Relaxed structures: Co3N

Biaxial strain was applied to Co3N in the (11-20) plane. Positive strain is tensile. The atoms and the rest of the lattice relaxed, so that the only stress is the imposed one.

Co3N (P6322), spin-polarized, relaxed in HSE06 (doubtful):
{"group": "P6_322", "cell": {"a": 4.842, "c": 4.393}, "sites": [["Co", "6g", 0, 0.3413, 0], ["N", "2c", "1/3", "2/3", 0.25]]}

Co3N (P6322), -0.75% biaxial strain in the (11-20) plane, spin-polarized, relaxed in PBEsol:
{"group": "C222_1", "cell": {"a": 4.499, "b": 7.676, "c": 4.241}, "sites": [["Co", "4a", 0.1753, 0.5, 0], ["Co", "8c", 0.1632, 0.1623, 0.0007], ["N", "4b", 0, 0.333, 0.75]]}

Co3N (P6322), -2.25% biaxial strain in the (11-20) plane, spin-polarized, relaxed in PBEsol:
{"group": "C222_1", "cell": {"a": 4.572, "b": 7.56, "c": 4.177}, "sites": [["Co", "4a", 0.1771, 0.5, 0], ["Co", "8c", 0.1642, 0.1616, 0.0022], ["N", "4b", 0, 0.3324, 0.75]]}

Co3N (P6322), -2.25% biaxial strain in the (11-20) plane, spin-polarized, relaxed in r2SCAN (doubtful):
{"group": "C222_1", "cell": {"a": 4.632, "b": 7.677, "c": 4.18}, "sites": [["Co", "4a", 0.1777, 0.5, 0], ["Co", "8c", 0.1626, 0.1609, 0.0019], ["N", "4b", 0, 0.333, 0.75]]}

Co3N (P6322), -2.25% biaxial strain in the (11-20) plane, other dimensions held, spin-polarized, relaxed in PBEsol:
{"group": "C222_1", "cell": {"a": 4.465, "b": 7.56, "c": 4.177}, "sites": [["Co", "4a", 0.1781, 0.5, 0], ["Co", "8c", 0.1624, 0.1612, 0.0011], ["N", "4b", 0, 0.333, 0.75]]}
